Relaxed structures: Fm-3m Pt(111) on Fd-3m LaMg2(111)

16 cells of Pt(111) on 3 of LaMg2(111), with [1-10] along [1-21]; the film is strained by −3.6% and −3.6% in the plane and +5.0% along its normal. The learned potential PET-MAD placed the film on the substrate, for up to three pairs of terminations. DFT then relaxed up to 6 Å on each side of the interface, with the rest of the substrate held and the rest of the film rigid, and the same atoms of each slab alone.

The interface (La18Mg36Pt96), relaxed in r2SCAN+rVV10:
150
Lattice="0 10.7273 0 -9.2902 -5.3637 0 0 0 40.32" pbc="T T F"
Mg -7.761 -2.685 6.609
Mg -4.653 -2.683 6.611
Mg -3.108 -0.012 6.613
Mg -7.749 2.681 6.611
Mg -4.665 2.679 6.609
Mg -1.556 2.681 6.611
Mg -6.205 5.352 6.613
Mg -0.012 5.352 6.613
Mg -1.568 8.043 6.609
La -6.208 -0.005 8.402
La -0.014 -0.005 8.402
La -3.111 5.359 8.402
Mg -6.199 3.571 9.058
Mg -0.005 3.571 9.058
Mg -3.102 8.935 9.058
La -6.199 -3.573 9.61
La -3.103 1.791 9.61
La -0.006 7.154 9.61
Mg -7.742 -0.894 11.533
Mg -4.645 -0.894 11.533
Mg -1.548 -0.894 11.533
Mg -6.193 1.788 11.533
Mg 0 1.788 11.533
Mg -7.742 4.47 11.533
Mg -4.645 4.47 11.533
Mg -1.548 4.47 11.533
Mg -3.097 7.152 11.533
La -6.193 -3.576 13.429
La -3.097 1.788 13.429
La 0 7.152 13.429
Mg -6.193 0 14.062
Mg 0 0 14.062
Mg -3.097 5.364 14.062
La -9.287 -1.797 14.739
La -3.125 -1.785 14.732
La -6.206 3.595 14.733
Mg -7.706 -4.441 16.596
Mg -6.208 -1.838 16.589
Mg -7.782 0.884 16.58
Mg -4.63 0.891 16.59
Mg -1.567 0.926 16.588
Mg -9.286 3.558 16.583
Mg -3.144 3.551 16.587
Mg -4.706 6.289 16.586
Mg -1.562 6.296 16.582
La -2.956 -1.704 18.93
La -6.235 3.394 18.94
La -0.164 3.674 18.927
Mg -3.116 1.792 19.296
Mg -0.028 7.142 19.256
Mg -6.216 -3.565 19.53
La -9.143 -5.247 19.595
La -6.193 -0.204 19.596
La -3.318 5.448 19.583
Pt -8.424 -2.325 21.389
Pt -4.013 -2.313 21.39
Pt -8.51 0.409 21.385
Pt -3.916 0.417 21.441
Pt -1.544 1.759 21.445
Pt -8.547 3.143 21.395
Pt -3.905 3.143 21.444
Pt -6.218 4.572 21.412
Pt -1.607 7.116 21.391
Pt -1.511 4.413 21.594
Pt -1.645 9.771 21.634
Pt -6.221 1.847 21.652
Pt -6.219 7.131 22.099
Pt -6.227 -0.898 22.217
Pt -8.552 5.769 22.217
Pt -3.879 5.794 22.213
Pt -7.782 1.769 23.999
Pt -3.128 1.773 23.975
Pt -0.791 3.088 24.038
Pt -0.803 5.791 23.977
Pt -0.796 8.473 24.011
Pt -3.131 -0.907 24.067
Pt -5.432 3.121 24.091
Pt -7.818 -0.883 24.294
Pt -0.857 0.428 24.307
Pt -5.421 0.485 24.328
Pt -7.758 4.401 24.301
Pt -3.082 4.403 24.296
Pt -3.075 7.162 24.309
Pt -7.783 -3.561 24.397
Pt -5.404 -2.24 24.404
Pt -5.453 5.771 24.397
Pt -9.245 1.882 26.443
Pt -9.268 -3.463 26.649
Pt -9.265 -0.788 26.564
Pt -4.574 -0.785 26.647
Pt -2.286 0.549 26.587
Pt -6.939 0.566 26.649
Pt -4.587 1.89 26.58
Pt -6.918 3.206 26.584
Pt -2.269 3.212 26.576
Pt -2.246 5.904 26.634
Pt -2.255 8.599 26.565
Pt -6.934 -2.113 26.696
Pt -4.588 4.544 26.656
Pt -9.251 4.55 26.658
Pt -6.926 5.897 26.699
Pt -4.575 7.249 26.696
Pt -8.385 -4.682 29.002
Pt -6.062 -3.341 29.002
Pt -8.385 -2.001 29.002
Pt -3.74 -2.001 29.002
Pt -6.062 -0.66 29.002
Pt -1.417 -0.66 29.002
Pt -8.385 0.681 29.002
Pt -3.74 0.681 29.002
Pt -6.062 2.022 29.002
Pt -1.417 2.022 29.002
Pt -8.385 3.363 29.002
Pt -3.74 3.363 29.002
Pt -6.062 4.704 29.002
Pt -1.417 4.704 29.002
Pt -3.74 6.045 29.002
Pt -1.417 7.386 29.002
Pt -7.611 -3.344 31.373
Pt -5.289 -2.003 31.373
Pt -7.611 -0.663 31.373
Pt -2.966 -0.662 31.373
Pt -5.289 0.679 31.373
Pt -0.643 0.678 31.373
Pt -7.611 2.019 31.373
Pt -2.966 2.019 31.373
Pt -5.289 3.36 31.373
Pt -0.643 3.36 31.373
Pt -7.611 4.701 31.373
Pt -2.966 4.701 31.373
Pt -5.289 6.042 31.373
Pt -0.643 6.042 31.373
Pt -2.966 7.383 31.373
Pt -0.643 8.724 31.373
Pt -9.161 -3.342 33.792
Pt -6.838 -2.002 33.792
Pt -9.161 -0.661 33.792
Pt -4.516 -0.661 33.792
Pt -6.838 0.68 33.792
Pt -2.193 0.68 33.792
Pt -9.161 2.021 33.792
Pt -4.516 2.021 33.792
Pt -6.838 3.362 33.792
Pt -2.193 3.362 33.792
Pt -9.161 4.703 33.792
Pt -4.516 4.703 33.792
Pt -6.838 6.044 33.792
Pt -2.193 6.044 33.792
Pt -4.516 7.385 33.792
Pt -2.193 8.726 33.792

The strained slab of Fm-3m Pt(111) alone (Pt96), relaxed in r2SCAN+rVV10:
96
Lattice="0 10.7273 0 -9.2902 -5.3637 0 0 0 25.6" pbc="T T F"
Pt -7.06 -2.446 6.824
Pt -4.737 -1.105 6.824
Pt -7.06 0.236 6.824
Pt -2.415 0.236 6.824
Pt -4.737 1.576 6.825
Pt -0.092 1.577 6.824
Pt -7.06 2.917 6.824
Pt -2.415 2.917 6.825
Pt -4.737 4.258 6.825
Pt -0.092 4.258 6.824
Pt -7.06 5.599 6.824
Pt -2.415 5.599 6.824
Pt -4.737 6.94 6.824
Pt -0.092 6.94 6.824
Pt -2.415 8.281 6.824
Pt -0.092 9.622 6.824
Pt -8.339 -4.656 9.239
Pt -6.017 -3.315 9.239
Pt -8.339 -1.974 9.239
Pt -3.694 -1.974 9.239
Pt -6.017 -0.633 9.239
Pt -1.372 -0.633 9.239
Pt -8.339 0.708 9.239
Pt -3.694 0.708 9.239
Pt -6.017 2.049 9.239
Pt -1.372 2.049 9.239
Pt -8.339 3.39 9.239
Pt -3.694 3.39 9.239
Pt -6.017 4.731 9.239
Pt -1.372 4.731 9.239
Pt -3.694 6.072 9.239
Pt -1.372 7.412 9.24
Pt -7.221 -2.716 11.625
Pt -4.899 -1.375 11.625
Pt -7.221 -0.034 11.625
Pt -2.576 -0.034 11.625
Pt -4.899 1.307 11.625
Pt -0.254 1.307 11.625
Pt -7.221 2.648 11.625
Pt -2.576 2.648 11.625
Pt -4.899 3.989 11.625
Pt -0.254 3.989 11.625
Pt -7.221 5.33 11.625
Pt -2.576 5.33 11.625
Pt -4.899 6.671 11.625
Pt -0.254 6.671 11.625
Pt -2.576 8.012 11.625
Pt -0.254 9.352 11.625
Pt -8.507 -2.261 14.015
Pt -6.184 -0.92 14.015
Pt -8.507 0.421 14.015
Pt -3.862 0.421 14.015
Pt -6.184 1.762 14.015
Pt -1.539 1.762 14.015
Pt -8.507 3.103 14.015
Pt -3.862 3.103 14.015
Pt -6.184 4.444 14.015
Pt -1.539 4.444 14.015
Pt -8.507 5.785 14.015
Pt -3.862 5.785 14.015
Pt -6.184 7.126 14.015
Pt -1.539 7.126 14.015
Pt -3.862 8.467 14.015
Pt -1.539 9.808 14.015
Pt -7.733 -3.604 16.386
Pt -5.411 -2.264 16.386
Pt -7.733 -0.923 16.386
Pt -3.088 -0.923 16.386
Pt -5.411 0.418 16.386
Pt -0.765 0.418 16.386
Pt -7.733 1.759 16.386
Pt -3.088 1.759 16.386
Pt -5.411 3.1 16.386
Pt -0.765 3.1 16.386
Pt -7.733 4.441 16.386
Pt -3.088 4.441 16.386
Pt -5.411 5.782 16.386
Pt -0.765 5.782 16.386
Pt -3.088 7.123 16.386
Pt -0.765 8.464 16.386
Pt -9.283 -3.603 18.805
Pt -6.96 -2.262 18.805
Pt -9.283 -0.921 18.805
Pt -4.638 -0.921 18.805
Pt -6.96 0.42 18.805
Pt -2.315 0.42 18.805
Pt -9.283 1.761 18.805
Pt -4.638 1.761 18.805
Pt -6.96 3.102 18.805
Pt -2.315 3.102 18.805
Pt -9.283 4.443 18.805
Pt -4.638 4.443 18.805
Pt -6.96 5.784 18.805
Pt -2.315 5.784 18.805
Pt -4.638 7.125 18.805
Pt -2.315 8.466 18.805

The interface (La18Mg36Pt96), relaxed in r2SCAN+rVV10:
150
Lattice="0 10.7273 0 -9.2902 -5.3637 0 0 0 40.32" pbc="T T F"
La -6.202 -0.009 6.625
La -3.106 5.355 6.625
La -0.009 10.718 6.625
Mg -6.2 3.571 6.949
Mg -0.007 3.571 6.949
Mg -3.103 8.934 6.949
La -6.191 -3.574 7.719
La -9.288 1.789 7.719
La -3.094 1.789 7.719
Mg -9.289 -3.576 9.561
Mg -7.743 -0.895 9.562
Mg -4.647 -0.898 9.566
Mg -1.55 -0.895 9.562
Mg -6.192 1.787 9.561
Mg -7.744 4.466 9.566
Mg -4.646 4.468 9.562
Mg -1.55 4.466 9.566
Mg -3.095 7.151 9.561
La -6.193 -3.576 11.446
La -3.097 1.788 11.446
La 0 7.152 11.446
Mg -6.193 0 12.078
Mg 0 0 12.078
Mg -3.097 5.364 12.078
La -3.097 -1.788 12.71
La -6.193 3.576 12.71
La 0 3.576 12.71
Mg -7.742 -4.47 14.606
Mg -6.193 -1.788 14.606
Mg -7.742 0.894 14.606
Mg -4.645 0.894 14.606
Mg -1.548 0.894 14.606
Mg -3.097 3.576 14.606
Mg -4.645 6.258 14.606
Mg -1.548 6.258 14.606
Mg 0 8.939 14.606
La -6.183 3.618 16.388
La -0.044 3.553 16.375
La -3.054 8.906 16.39
Mg -3.05 1.819 17.123
Mg -6.201 7.091 17.109
Mg -0.054 7.174 17.121
La -6.199 -0.004 17.71
La -0.008 -0.005 18.592
La -3.104 5.358 18.67
Mg -7.632 -2.477 19.517
Mg -4.764 -2.48 19.522
Mg -9.054 -0.025 19.531
Mg -3.354 -0.021 19.527
Mg -7.617 2.466 19.534
Mg -4.782 2.472 19.544
Mg -1.438 2.732 19.689
Mg -6.226 5.295 19.692
Mg -1.629 8.118 19.7
Pt -6.209 -0.034 20.644
Pt -8.54 -4.081 21.292
Pt -1.547 -0.039 21.315
Pt -8.535 4 21.335
Pt -3.877 6.656 21.336
Pt -3.876 3.996 21.384
Pt -1.572 5.323 21.356
Pt -6.21 -2.728 21.742
Pt -8.533 -1.391 21.769
Pt -3.882 -1.384 21.764
Pt -8.526 1.299 21.753
Pt -3.889 1.295 21.763
Pt -6.211 2.642 21.788
Pt -1.575 2.633 22.126
Pt -6.199 5.334 22.133
Pt -1.549 8 22.14
Pt -3.097 5.347 23.997
Pt -5.434 -1.345 24.097
Pt -7.722 -0.025 24.105
Pt -5.43 1.302 24.106
Pt -7.744 -2.708 24.151
Pt -3.09 -0.017 24.168
Pt -0.758 1.304 24.226
Pt -7.746 2.668 24.176
Pt -7.765 5.349 24.226
Pt -0.765 9.385 24.236
Pt -3.127 2.669 24.274
Pt -5.404 3.985 24.275
Pt -0.771 4.026 24.266
Pt -5.398 6.707 24.278
Pt -0.756 6.66 24.274
Pt -3.121 8.031 24.268
Pt -6.85 -1.169 26.533
Pt -4.545 0.166 26.546
Pt -9.18 -5.201 26.567
Pt -6.86 -3.845 26.614
Pt -9.166 -2.513 26.613
Pt -4.537 -2.508 26.602
Pt -2.22 -1.166 26.618
Pt -9.169 0.165 26.604
Pt -6.85 1.496 26.551
Pt -2.211 1.507 26.631
Pt -9.167 2.844 26.617
Pt -4.536 2.844 26.608
Pt -6.855 4.189 26.634
Pt -2.214 4.199 26.59
Pt -4.521 5.53 26.593
Pt -2.213 6.866 26.605
Pt -8.287 -3.666 28.979
Pt -5.964 -2.325 28.979
Pt -8.287 -0.984 28.979
Pt -3.642 -0.984 28.979
Pt -5.964 0.357 28.979
Pt -1.319 0.357 28.979
Pt -8.287 1.698 28.979
Pt -3.642 1.698 28.979
Pt -5.964 3.039 28.979
Pt -1.319 3.039 28.979
Pt -8.287 4.38 28.979
Pt -3.642 4.38 28.979
Pt -5.964 5.721 28.979
Pt -1.319 5.721 28.979
Pt -3.642 7.061 28.979
Pt -1.319 8.402 28.979
Pt -7.513 -2.328 31.35
Pt -5.19 -0.987 31.35
Pt -7.513 0.354 31.35
Pt -2.868 0.354 31.35
Pt -5.19 1.695 31.35
Pt -0.545 1.695 31.35
Pt -7.513 3.036 31.35
Pt -2.868 3.036 31.35
Pt -5.19 4.377 31.35
Pt -0.545 4.377 31.35
Pt -7.513 5.718 31.35
Pt -2.868 5.718 31.35
Pt -5.19 7.059 31.35
Pt -0.545 7.059 31.35
Pt -2.868 8.399 31.35
Pt -0.545 9.74 31.35
Pt -9.063 -5.008 33.768
Pt -6.74 -3.667 33.768
Pt -9.063 -2.326 33.768
Pt -4.418 -2.326 33.768
Pt -6.74 -0.985 33.768
Pt -2.095 -0.985 33.768
Pt -9.063 0.356 33.768
Pt -4.418 0.356 33.768
Pt -6.74 1.697 33.768
Pt -2.095 1.697 33.768
Pt -9.063 3.038 33.768
Pt -4.418 3.038 33.768
Pt -6.74 4.379 33.768
Pt -2.095 4.379 33.768
Pt -4.418 5.72 33.768
Pt -2.095 7.06 33.768
